Relaxed structures from a DFT study of C at the coincidence interface of Cu(111) with N-terminated WC-type TaN(0001)

They can include metastable forms and reference structures, such as a clean host or a free molecule. Learned potentials proposed many of the starting structures, and made any amorphous part.

A slab (CCu83N36Ta27), relaxed in r2SCAN with the first 30 atoms held:
147
Lattice="7.5849 4.3791 0 -7.5849 4.3791 0 0 0 35.15" pbc="T T F"
Ta 0.838 1.462 13.418
Ta -1.683 2.925 13.418
Ta 3.374 2.925 13.418
Ta -4.218 4.389 13.418
Ta 0.839 4.39 13.418
Ta 5.895 4.39 13.418
Ta -1.69 5.841 13.418
Ta 3.366 5.841 13.418
Ta 0.846 7.304 13.418
N -3.373 2.926 14.565
N 1.684 2.925 14.565
N -0.845 7.305 14.565
N -0.845 1.466 14.683
N -5.901 4.385 14.675
N -0.845 4.385 14.675
N 4.212 4.385 14.675
N -3.373 5.845 14.683
N 1.684 5.845 14.683
Cu 0.448 0.782 16.236
Cu -0.899 2.927 16.236
Cu 4.157 2.927 16.236
Cu -4.612 5.067 16.236
Cu 0.445 5.067 16.236
Cu 5.502 5.067 16.236
Cu -2.08 5.161 16.236
Cu 2.977 5.161 16.236
Cu 1.629 7.306 16.236
Cu -3.373 2.926 16.441
Cu 1.684 2.925 16.441
Cu -0.845 7.305 16.441
C 1.866 3.235 5.032
N 1.637 2.848 6.148
N -0.827 1.466 6.493
N -3.378 2.921 6.487
N -5.912 4.401 6.494
N -0.838 4.37 6.487
N 4.192 4.376 6.492
N -3.393 5.845 6.487
N 1.683 5.825 6.492
N -0.849 7.3 6.507
Ta -1.677 2.924 7.509
Ta -4.223 4.395 7.508
Ta 5.894 4.389 7.521
Ta -1.687 5.846 7.522
Ta 3.365 5.838 7.521
Ta 0.845 7.304 7.522
Ta 0.832 1.453 7.622
Ta 3.395 2.925 7.606
Ta 0.826 4.407 7.606
N -0.84 1.454 9.103
N -3.372 2.927 9.094
N 1.684 2.926 9.063
N -5.914 4.384 9.104
N -0.836 4.4 9.101
N 4.22 4.375 9.104
N 1.671 5.847 9.103
N -3.365 5.86 9.101
N -0.845 7.304 9.126
Ta 0.841 1.467 10.515
Ta -1.687 2.926 10.505
Ta 3.367 2.926 10.512
Ta -4.216 4.386 10.504
Ta 0.842 4.384 10.512
Ta 5.898 4.384 10.51
Ta -1.686 5.847 10.509
Ta 3.369 5.846 10.506
Ta 0.839 7.304 10.51
N -0.846 1.468 11.932
N -3.373 2.926 11.921
N 1.684 2.926 11.929
N -5.899 4.386 11.931
N -0.845 4.383 11.93
N 4.21 4.386 11.931
N -3.375 5.844 11.931
N 1.685 5.844 11.932
N -0.845 7.305 11.926
Cu -5.904 4.385 18.298
Cu -0.847 4.385 18.298
Cu 4.209 4.385 18.299
Cu -2.105 2.175 18.365
Cu 0.397 2.2 18.366
Cu 2.952 2.175 18.367
Cu -3.36 4.401 18.364
Cu 1.696 4.401 18.366
Cu 6.753 4.401 18.365
Cu -2.132 6.579 18.365
Cu 0.424 6.554 18.365
Cu 2.924 6.58 18.365
Cu -0.849 1.466 20.435
Cu 1.678 1.46 20.414
Cu -4.644 3.663 20.411
Cu -2.104 3.656 20.41
Cu 0.413 3.66 20.414
Cu 2.951 3.656 20.414
Cu 5.468 3.66 20.411
Cu -3.376 5.845 20.436
Cu -0.849 5.837 20.411
Cu 1.68 5.846 20.435
Cu 4.204 5.838 20.411
Cu 0.423 8.037 20.41
Cu 0.416 0.738 22.488
Cu -3.376 2.926 22.471
Cu -0.846 2.927 22.488
Cu 1.681 2.926 22.481
Cu 4.208 2.927 22.488
Cu -4.641 5.117 22.489
Cu -2.108 5.114 22.483
Cu 0.417 5.116 22.488
Cu 2.944 5.115 22.488
Cu 5.468 5.114 22.483
Cu -0.848 7.306 22.471
Cu 1.681 7.311 22.482
Cu -2.112 2.195 24.543
Cu -5.904 4.396 24.55
Cu -3.372 4.388 24.544
Cu -0.84 4.384 24.55
Cu 4.203 4.384 24.55
Cu 6.734 4.388 24.543
Cu -2.109 6.574 24.544
Cu 0.42 6.58 24.544
Cu 2.944 6.581 24.544
Cu 0.421 2.201 24.558
Cu 2.943 2.2 24.558
Cu 1.681 4.385 24.558
Cu -0.838 1.474 26.604
Cu 1.682 1.492 26.645
Cu 0.438 3.647 26.645
Cu 2.925 3.647 26.642
Cu -4.642 3.66 26.595
Cu -2.109 3.659 26.595
Cu 5.471 3.659 26.595
Cu -0.847 5.844 26.595
Cu 1.681 5.838 26.604
Cu 4.209 5.845 26.595
Cu -3.384 5.852 26.604
Cu 0.419 8.04 26.595
Cu 0.402 0.718 28.615
Cu -3.377 2.928 28.65
Cu -0.874 2.927 28.615
Cu 4.232 2.926 28.615
Cu -4.628 5.096 28.618
Cu -2.111 5.115 28.644
Cu 0.404 5.14 28.618
Cu 2.954 5.139 28.615
Cu 5.469 5.116 28.642
Cu -0.849 7.307 28.65
Cu 1.679 7.31 28.645

A slab (CCu84N36Ta27), relaxed in r2SCAN with the first 30 atoms held:
148
Lattice="7.5849 4.3791 0 -7.5849 4.3791 0 0 0 35.15" pbc="T T F"
Ta 0.838 1.462 13.418
Ta -1.683 2.925 13.418
Ta 3.374 2.925 13.418
Ta -4.218 4.389 13.418
Ta 0.839 4.39 13.418
Ta 5.895 4.39 13.418
Ta -1.69 5.841 13.418
Ta 3.366 5.841 13.418
Ta 0.846 7.304 13.418
N -3.373 2.926 14.565
N 1.684 2.925 14.565
N -0.845 7.305 14.565
N -0.845 1.466 14.683
N -5.901 4.385 14.675
N -0.845 4.385 14.675
N 4.212 4.385 14.675
N -3.373 5.845 14.683
N 1.684 5.845 14.683
Cu 0.448 0.782 16.236
Cu -0.899 2.927 16.236
Cu 4.157 2.927 16.236
Cu -4.612 5.067 16.236
Cu 0.445 5.067 16.236
Cu 5.502 5.067 16.236
Cu -2.08 5.161 16.236
Cu 2.977 5.161 16.236
Cu 1.629 7.306 16.236
Cu -3.373 2.926 16.441
Cu 1.684 2.925 16.441
Cu -0.845 7.305 16.441
N -0.844 1.464 6.496
N -3.372 2.924 6.497
N 1.685 2.924 6.496
N -5.9 4.383 6.496
N -0.844 4.383 6.496
N 4.213 4.383 6.496
N -3.372 5.843 6.496
N 1.685 5.843 6.496
N -0.844 7.303 6.496
Ta 0.84 1.467 7.539
Ta -1.688 2.927 7.539
Ta 3.369 2.927 7.539
Ta -4.216 4.386 7.539
Ta 0.84 4.386 7.539
Ta 5.897 4.386 7.539
Ta -1.688 5.846 7.539
Ta 3.369 5.846 7.539
Ta 0.84 7.306 7.539
N -0.845 1.466 9.104
N -3.373 2.926 9.104
N 1.683 2.926 9.104
N -5.901 4.386 9.104
N -0.845 4.386 9.104
N 4.212 4.386 9.104
N -3.373 5.845 9.104
N 1.683 5.845 9.104
N -0.845 7.305 9.104
Ta 0.841 1.466 10.51
Ta -1.688 2.926 10.51
Ta 3.369 2.925 10.509
Ta -4.216 4.385 10.51
Ta 0.841 4.385 10.509
Ta 5.898 4.385 10.51
Ta -1.687 5.845 10.51
Ta 3.369 5.845 10.51
Ta 0.841 7.305 10.51
N -0.845 1.466 11.932
N -3.373 2.925 11.925
N 1.684 2.925 11.925
N -5.901 4.385 11.931
N -0.845 4.385 11.931
N 4.212 4.385 11.93
N -3.373 5.845 11.931
N 1.684 5.845 11.932
N -0.845 7.305 11.925
Cu -5.902 4.384 18.298
Cu -0.845 4.385 18.299
Cu 4.211 4.385 18.298
Cu -2.102 2.175 18.366
Cu 0.398 2.201 18.365
Cu 2.954 2.176 18.365
Cu -3.358 4.401 18.366
Cu 1.699 4.401 18.366
Cu 6.756 4.4 18.365
Cu -2.13 6.579 18.365
Cu 0.426 6.555 18.367
Cu 2.928 6.58 18.367
Cu -0.844 1.466 20.435
Cu 1.681 1.459 20.412
Cu -4.641 3.661 20.411
Cu -2.102 3.656 20.413
Cu 0.416 3.661 20.41
Cu 2.955 3.656 20.415
Cu 5.473 3.66 20.412
Cu -3.373 5.846 20.435
Cu -0.847 5.837 20.41
Cu 1.683 5.845 20.434
Cu 4.209 5.837 20.411
Cu 0.427 8.036 20.415
Cu 0.425 0.738 22.487
Cu -3.369 2.927 22.474
Cu -0.84 2.93 22.486
Cu 1.686 2.928 22.474
Cu 4.217 2.929 22.487
Cu -4.633 5.115 22.488
Cu -2.104 5.116 22.487
Cu 0.42 5.115 22.486
Cu 2.953 5.119 22.487
Cu 5.478 5.118 22.488
Cu -0.841 7.304 22.474
Cu 1.69 7.308 22.487
Cu 0.422 2.197 24.549
Cu 2.952 2.195 24.546
Cu 1.684 4.384 24.547
Cu 6.742 4.388 24.547
Cu -2.105 6.575 24.549
Cu 0.419 6.575 24.547
Cu -2.107 2.201 24.554
Cu -5.896 4.385 24.55
Cu -3.366 4.383 24.554
Cu -0.845 4.384 24.556
Cu 4.215 4.389 24.55
Cu 2.953 6.577 24.551
Cu -0.834 1.471 26.611
Cu 1.699 1.462 26.605
Cu -4.627 3.65 26.616
Cu -2.101 3.659 26.643
Cu 0.422 3.65 26.613
Cu 2.952 3.66 26.594
Cu 5.481 3.669 26.605
Cu -0.847 5.848 26.613
Cu 1.677 5.841 26.603
Cu -3.362 5.851 26.611
Cu 4.213 5.855 26.616
Cu 0.426 8.034 26.594
Cu 0.478 0.704 28.637
Cu 1.738 2.901 28.637
Cu 4.214 2.99 28.637
Cu 2.905 5.095 28.636
Cu 1.646 7.276 28.636
Cu -0.838 7.363 28.637
Cu -0.703 2.836 28.738
Cu -3.483 2.86 28.745
Cu -4.619 5.111 28.66
Cu 0.404 5.105 28.66
Cu 5.483 5.131 28.66
Cu -2.115 5.282 28.738
C -2.078 3.673 29.581

A slab (CCu84N36Ta27), relaxed in r2SCAN with the first 30 atoms held:
148
Lattice="7.5849 4.3791 0 -7.5849 4.3791 0 0 0 35.15" pbc="T T F"
Ta 0.838 1.462 13.418
Ta -1.683 2.925 13.418
Ta 3.374 2.925 13.418
Ta -4.218 4.389 13.418
Ta 0.839 4.39 13.418
Ta 5.895 4.39 13.418
Ta -1.69 5.841 13.418
Ta 3.366 5.841 13.418
Ta 0.846 7.304 13.418
N -3.373 2.926 14.565
N 1.684 2.925 14.565
N -0.845 7.305 14.565
N -0.845 1.466 14.683
N -5.901 4.385 14.675
N -0.845 4.385 14.675
N 4.212 4.385 14.675
N -3.373 5.845 14.683
N 1.684 5.845 14.683
Cu 0.448 0.782 16.236
Cu -0.899 2.927 16.236
Cu 4.157 2.927 16.236
Cu -4.612 5.067 16.236
Cu 0.445 5.067 16.236
Cu 5.502 5.067 16.236
Cu -2.08 5.161 16.236
Cu 2.977 5.161 16.236
Cu 1.629 7.306 16.236
Cu -3.373 2.926 16.441
Cu 1.684 2.925 16.441
Cu -0.845 7.305 16.441
N -0.844 1.464 6.499
N -3.372 2.924 6.499
N 1.685 2.924 6.499
N -5.9 4.383 6.499
N -0.844 4.383 6.499
N 4.213 4.383 6.499
N -3.372 5.843 6.499
N 1.684 5.843 6.499
N -0.844 7.303 6.499
Ta 0.84 1.467 7.542
Ta -1.688 2.926 7.542
Ta 3.368 2.927 7.542
Ta -4.216 4.386 7.542
Ta 0.84 4.386 7.542
Ta 5.896 4.386 7.542
Ta -1.688 5.846 7.542
Ta 3.368 5.846 7.542
Ta 0.84 7.306 7.542
N -0.845 1.466 9.105
N -3.373 2.926 9.106
N 1.683 2.926 9.106
N -5.901 4.386 9.106
N -0.845 4.386 9.106
N 4.211 4.386 9.106
N -3.373 5.845 9.106
N 1.683 5.845 9.105
N -0.845 7.305 9.106
Ta 0.841 1.466 10.511
Ta -1.688 2.925 10.511
Ta 3.369 2.925 10.511
Ta -4.216 4.385 10.511
Ta 0.841 4.385 10.511
Ta 5.897 4.385 10.511
Ta -1.687 5.845 10.511
Ta 3.369 5.845 10.511
Ta 0.84 7.305 10.511
N -0.845 1.466 11.932
N -3.373 2.925 11.926
N 1.683 2.925 11.926
N -5.901 4.385 11.931
N -0.845 4.386 11.931
N 4.212 4.385 11.931
N -3.373 5.845 11.932
N 1.683 5.845 11.932
N -0.844 7.304 11.926
Cu -5.902 4.386 18.299
Cu -0.844 4.386 18.3
Cu 4.212 4.385 18.295
Cu -2.102 2.176 18.366
Cu 0.397 2.202 18.363
Cu 2.953 2.178 18.367
Cu -3.358 4.404 18.363
Cu 1.698 4.402 18.367
Cu 6.755 4.402 18.367
Cu -2.129 6.583 18.368
Cu 0.427 6.555 18.364
Cu 2.925 6.58 18.367
Cu -0.843 1.47 20.438
Cu 1.68 1.462 20.408
Cu -4.641 3.663 20.408
Cu -2.101 3.66 20.408
Cu 0.417 3.662 20.414
Cu 2.957 3.661 20.414
Cu 5.472 3.666 20.414
Cu -3.373 5.848 20.433
Cu -0.846 5.841 20.408
Cu 1.682 5.847 20.438
Cu 4.209 5.839 20.408
Cu 0.426 8.037 20.414
Cu 0.427 0.74 22.488
Cu -3.369 2.932 22.468
Cu -0.842 2.934 22.486
Cu 1.691 2.93 22.475
Cu 4.216 2.933 22.486
Cu -4.635 5.121 22.481
Cu -2.104 5.121 22.481
Cu 0.418 5.119 22.489
Cu 2.952 5.125 22.489
Cu 5.478 5.124 22.488
Cu -0.843 7.308 22.476
Cu 1.689 7.313 22.486
Cu 0.423 2.203 24.545
Cu -3.371 4.391 24.538
Cu 1.686 4.39 24.548
Cu 4.213 4.392 24.548
Cu 6.742 4.391 24.548
Cu 0.421 6.582 24.545
Cu -2.11 2.207 24.552
Cu 2.952 2.199 24.552
Cu -5.894 4.393 24.554
Cu -0.848 4.392 24.554
Cu -2.108 6.578 24.552
Cu 2.954 6.586 24.552
Cu -0.849 1.48 26.601
Cu 1.685 1.479 26.61
Cu -4.619 3.673 26.622
Cu -2.115 3.671 26.622
Cu 0.414 3.672 26.602
Cu 2.952 3.654 26.603
Cu 5.481 3.652 26.602
Cu -3.368 5.842 26.62
Cu -0.837 5.856 26.608
Cu 1.699 5.862 26.6
Cu 4.218 5.851 26.611
Cu 0.435 8.05 26.601
Cu 0.39 0.765 28.637
Cu 1.655 2.959 28.638
Cu 0.458 5.145 28.635
Cu 2.953 5.088 28.638
Cu 5.483 5.085 28.637
Cu -0.806 7.335 28.635
Cu -3.363 2.827 28.727
Cu -0.841 2.936 28.657
Cu 4.216 2.934 28.658
Cu -4.729 5.186 28.727
Cu -2.012 5.178 28.726
Cu 1.693 7.318 28.656
C -3.374 4.397 29.66

A slab (CCu84N36Ta27), relaxed in r2SCAN with the first 30 atoms held:
148
Lattice="7.5849 4.3791 0 -7.5849 4.3791 0 0 0 35.15" pbc="T T F"
Ta 0.838 1.462 13.418
Ta -1.683 2.925 13.418
Ta 3.374 2.925 13.418
Ta -4.218 4.389 13.418
Ta 0.839 4.39 13.418
Ta 5.895 4.39 13.418
Ta -1.69 5.841 13.418
Ta 3.366 5.841 13.418
Ta 0.846 7.304 13.418
N -3.373 2.926 14.565
N 1.684 2.925 14.565
N -0.845 7.305 14.565
N -0.845 1.466 14.683
N -5.901 4.385 14.675
N -0.845 4.385 14.675
N 4.212 4.385 14.675
N -3.373 5.845 14.683
N 1.684 5.845 14.683
Cu 0.448 0.782 16.236
Cu -0.899 2.927 16.236
Cu 4.157 2.927 16.236
Cu -4.612 5.067 16.236
Cu 0.445 5.067 16.236
Cu 5.502 5.067 16.236
Cu -2.08 5.161 16.236
Cu 2.977 5.161 16.236
Cu 1.629 7.306 16.236
Cu -3.373 2.926 16.441
Cu 1.684 2.925 16.441
Cu -0.845 7.305 16.441
N -0.843 1.464 6.496
N -3.372 2.924 6.496
N 1.685 2.924 6.496
N -5.9 4.383 6.496
N -0.844 4.383 6.496
N 4.213 4.383 6.496
N -3.372 5.843 6.496
N 1.685 5.843 6.496
N -0.843 7.303 6.496
Ta 0.84 1.466 7.539
Ta -1.688 2.926 7.539
Ta 3.369 2.926 7.539
Ta -4.216 4.386 7.539
Ta 0.84 4.386 7.539
Ta 5.897 4.386 7.539
Ta -1.688 5.846 7.539
Ta 3.369 5.846 7.539
Ta 0.841 7.305 7.539
N -0.845 1.466 9.104
N -3.373 2.926 9.104
N 1.684 2.926 9.104
N -5.901 4.386 9.104
N -0.845 4.386 9.104
N 4.212 4.386 9.104
N -3.373 5.845 9.104
N 1.683 5.845 9.104
N -0.845 7.305 9.104
Ta 0.841 1.466 10.51
Ta -1.688 2.925 10.51
Ta 3.369 2.925 10.51
Ta -4.216 4.385 10.51
Ta 0.841 4.385 10.51
Ta 5.898 4.385 10.509
Ta -1.687 5.845 10.51
Ta 3.369 5.845 10.51
Ta 0.841 7.305 10.51
N -0.845 1.466 11.931
N -3.373 2.925 11.925
N 1.684 2.925 11.926
N -5.901 4.385 11.931
N -0.845 4.385 11.931
N 4.212 4.385 11.931
N -3.373 5.845 11.932
N 1.683 5.845 11.931
N -0.845 7.304 11.925
Cu -5.901 4.384 18.298
Cu -0.846 4.386 18.303
Cu 4.213 4.385 18.297
Cu -2.103 2.175 18.365
Cu 0.397 2.202 18.365
Cu 2.953 2.175 18.367
Cu -3.359 4.401 18.365
Cu 1.696 4.401 18.365
Cu 6.756 4.401 18.369
Cu -2.13 6.581 18.365
Cu 0.426 6.554 18.364
Cu 2.928 6.578 18.37
Cu -0.846 1.47 20.437
Cu 1.679 1.458 20.407
Cu -4.643 3.659 20.413
Cu -2.105 3.656 20.413
Cu 0.412 3.662 20.413
Cu 2.955 3.659 20.407
Cu 5.474 3.663 20.414
Cu -3.373 5.845 20.431
Cu -0.849 5.841 20.413
Cu 1.68 5.844 20.437
Cu 4.21 5.837 20.414
Cu 0.429 8.035 20.413
Cu 0.424 0.739 22.486
Cu -3.37 2.925 22.48
Cu -0.844 2.934 22.492
Cu 1.685 2.931 22.464
Cu 4.217 2.933 22.478
Cu -4.636 5.114 22.477
Cu -2.105 5.118 22.486
Cu 0.416 5.119 22.492
Cu 2.951 5.118 22.487
Cu 5.481 5.12 22.493
Cu -0.838 7.311 22.48
Cu 1.688 7.306 22.492
Cu 0.418 2.202 24.549
Cu 2.947 2.199 24.514
Cu -3.375 4.385 24.548
Cu 1.681 4.387 24.549
Cu -2.106 6.581 24.548
Cu -2.11 2.199 24.553
Cu -5.901 4.385 24.551
Cu -0.85 4.391 24.563
Cu 4.215 4.388 24.551
Cu 6.745 4.389 24.56
Cu 0.419 6.578 24.553
Cu 2.949 6.573 24.562
Cu -0.838 1.482 26.615
Cu 1.669 1.462 26.603
Cu -4.636 3.629 26.626
Cu -2.122 3.658 26.616
Cu 0.393 3.676 26.625
Cu 2.945 3.678 26.605
Cu 5.501 3.674 26.623
Cu -3.359 5.837 26.602
Cu 1.676 5.838 26.615
Cu 4.221 5.836 26.617
Cu -0.853 5.862 26.616
Cu 0.435 8.037 26.617
C 2.947 2.198 27.933
Cu 0.41 0.734 28.684
Cu -3.362 2.879 28.683
Cu -0.885 2.951 28.68
Cu -2.092 5.11 28.686
Cu 2.949 5.139 28.686
Cu 5.521 5.149 28.68
Cu 0.381 5.154 28.682
Cu -0.796 7.331 28.68
Cu 1.682 7.263 28.682
Cu 1.528 3.031 28.823
Cu 4.373 3.022 28.823
Cu -4.627 4.933 28.826

A slab (CCu84N36Ta27), relaxed in r2SCAN with the first 30 atoms held:
148
Lattice="7.5849 4.3791 0 -7.5849 4.3791 0 0 0 35.15" pbc="T T F"
Ta 0.838 1.462 13.418
Ta -1.683 2.925 13.418
Ta 3.374 2.925 13.418
Ta -4.218 4.389 13.418
Ta 0.839 4.39 13.418
Ta 5.895 4.39 13.418
Ta -1.69 5.841 13.418
Ta 3.366 5.841 13.418
Ta 0.846 7.304 13.418
N -3.373 2.926 14.565
N 1.684 2.925 14.565
N -0.845 7.305 14.565
N -0.845 1.466 14.683
N -5.901 4.385 14.675
N -0.845 4.385 14.675
N 4.212 4.385 14.675
N -3.373 5.845 14.683
N 1.684 5.845 14.683
Cu 0.448 0.782 16.236
Cu -0.899 2.927 16.236
Cu 4.157 2.927 16.236
Cu -4.612 5.067 16.236
Cu 0.445 5.067 16.236
Cu 5.502 5.067 16.236
Cu -2.08 5.161 16.236
Cu 2.977 5.161 16.236
Cu 1.629 7.306 16.236
Cu -3.373 2.926 16.441
Cu 1.684 2.925 16.441
Cu -0.845 7.305 16.441
N -0.844 1.464 6.495
N -3.372 2.924 6.496
N 1.685 2.924 6.496
N -5.9 4.383 6.496
N -0.844 4.383 6.495
N 4.213 4.383 6.495
N -3.372 5.843 6.495
N 1.685 5.843 6.495
N -0.844 7.303 6.496
Ta 0.84 1.467 7.539
Ta -1.688 2.927 7.539
Ta 3.369 2.926 7.539
Ta -4.216 4.386 7.539
Ta 0.84 4.386 7.539
Ta 5.897 4.386 7.539
Ta -1.688 5.846 7.539
Ta 3.369 5.846 7.539
Ta 0.84 7.306 7.539
N -0.845 1.466 9.103
N -3.373 2.926 9.104
N 1.683 2.926 9.104
N -5.902 4.386 9.103
N -0.845 4.386 9.103
N 4.212 4.386 9.103
N -3.373 5.845 9.103
N 1.683 5.845 9.103
N -0.845 7.305 9.104
Ta 0.841 1.466 10.509
Ta -1.688 2.925 10.509
Ta 3.369 2.925 10.509
Ta -4.216 4.385 10.509
Ta 0.841 4.385 10.509
Ta 5.898 4.385 10.509
Ta -1.687 5.845 10.509
Ta 3.369 5.845 10.509
Ta 0.841 7.305 10.509
N -0.845 1.466 11.931
N -3.373 2.925 11.925
N 1.684 2.925 11.925
N -5.901 4.385 11.93
N -0.845 4.385 11.931
N 4.212 4.385 11.93
N -3.373 5.845 11.931
N 1.683 5.845 11.931
N -0.845 7.305 11.925
Cu -5.904 4.38 18.299
Cu -0.85 4.384 18.299
Cu 4.211 4.383 18.298
Cu -2.104 2.176 18.367
Cu 0.396 2.198 18.363
Cu 2.951 2.172 18.364
Cu -3.364 4.399 18.367
Cu 1.696 4.399 18.363
Cu 6.756 4.398 18.367
Cu 0.422 6.549 18.367
Cu -2.134 6.58 18.366
Cu 2.926 6.574 18.366
Cu 1.676 1.449 20.406
Cu -0.848 1.463 20.435
Cu -4.648 3.648 20.413
Cu -2.113 3.658 20.414
Cu 0.406 3.659 20.405
Cu 2.954 3.655 20.406
Cu 5.473 3.663 20.414
Cu -3.381 5.842 20.434
Cu -0.861 5.835 20.413
Cu 1.678 5.839 20.434
Cu 4.213 5.835 20.414
Cu 0.423 8.024 20.414
Cu 1.681 2.921 22.44
Cu 0.414 0.713 22.48
Cu -3.377 2.921 22.481
Cu -0.865 2.93 22.481
Cu 4.225 2.93 22.48
Cu -4.639 5.092 22.479
Cu -2.119 5.114 22.502
Cu 0.4 5.122 22.478
Cu 2.959 5.121 22.48
Cu 5.477 5.114 22.503
Cu -0.848 7.3 22.481
Cu 1.68 7.294 22.502
Cu 0.341 2.147 24.503
Cu 3.012 2.146 24.499
Cu 1.675 4.461 24.499
Cu -2.134 2.185 24.574
Cu -5.908 4.356 24.577
Cu -3.37 4.362 24.574
Cu -0.871 4.39 24.578
Cu 4.221 4.388 24.576
Cu 6.721 4.365 24.574
Cu -2.099 6.567 24.572
Cu 0.404 6.585 24.574
Cu 2.948 6.583 24.572
C 1.679 2.92 25.62
Cu -0.869 1.449 26.665
Cu -4.636 3.633 26.661
Cu -2.13 3.651 26.662
Cu 5.486 3.65 26.661
Cu -3.362 5.827 26.663
Cu -0.86 5.853 26.661
Cu 1.676 5.859 26.663
Cu 4.215 5.851 26.661
Cu 0.408 8.014 26.661
Cu 1.678 1.382 26.751
Cu 0.347 3.688 26.751
Cu 3.007 3.686 26.754
Cu 0.395 0.722 28.748
Cu -3.379 2.918 28.715
Cu -0.866 2.907 28.748
Cu 4.221 2.907 28.748
Cu -4.626 5.099 28.746
Cu -2.104 5.102 28.707
Cu 0.414 5.128 28.746
Cu 2.939 5.128 28.748
Cu 5.459 5.102 28.707
Cu -0.851 7.298 28.715
Cu 1.678 7.31 28.707
Cu 1.677 2.919 28.802
